Tetragonal Be2SnPbBi4 from first principles

Be2SnPbBi4 was built from BeSnSb2 (I-42d; itself a constructed crystal) by replacing 50% of the Sn by Pb in an ordered pattern, then replacing Sb by Bi.

Structure relaxed by r2SCAN in the program VASP. Relaxed separately: PBEsol (VASP), the machine-learned potential PET-OMAD-S and optPBE-vdW (VASP).

Computing times, on virtual CPUs of a shared Intel Xeon server
Method | k-points | One run
r2SCAN (VASP) | 8×8×8 | 2.6 min on 8 CPUs
PBEsol (VASP) | 8×8×8 | 2 min on 4 CPUs
optPBE-vdW (VASP) | 8×8×8 | 2.7 min on 6 CPUs
HSE06 (VASP) | 8×8×8 | 3.4 h on 16 CPUs
PET-OMAD-S | n/a | under 1 s on 1 CPU
One run is the wall time to compute the 8-atom cell from scratch, at fixed geometry with those k-points, plus any analysis of its bands, orbitals and charges, which differs between methods. HSE06 (VASP) takes its exact exchange from every second k-point along each axis.

optPBE-vdW is a nonlocal van der Waals functional whose exchange was fitted to molecular dimers. The density of states is a broadened average over interpolated bands, and can be 20% or more from the value at the Fermi level itself.

Property | r2SCAN | PBEsol | PET-OMAD-S | optPBE-vdW
Formation energy (eV/atom) | 0.184 | 0.247 | 0.229 | 0.214
Volume per atom (Å³) | 31.51 | 30.79 | 30.75 | 32.60
Bulk modulus (GPa) | n/a | n/a | 42 | n/a
Density of states at E_F (states/eV per atom) | 0.10 | 0.15 | n/a | 0.16

It has no band gap in r2SCAN, and the states at the Fermi level are mainly Bi p. It has none in HSE06 either.

At 0 K, PET-OMAD-S finds no imaginary vibration in a supercell of 64 atoms. In r2SCAN it is unstable against its elements.

The crystal is tetragonal, I-4 (No. 82), with a = 6.289 Å, c = 12.748 Å. Its sites are Be 2c (0, 1/2, 1/4), 2a (0, 0, 0); Pb 2d (1/2, 0, 1/4); Sn 2b (0, 0, 1/2); Bi 8g (0.244, 0.310, 0.3772).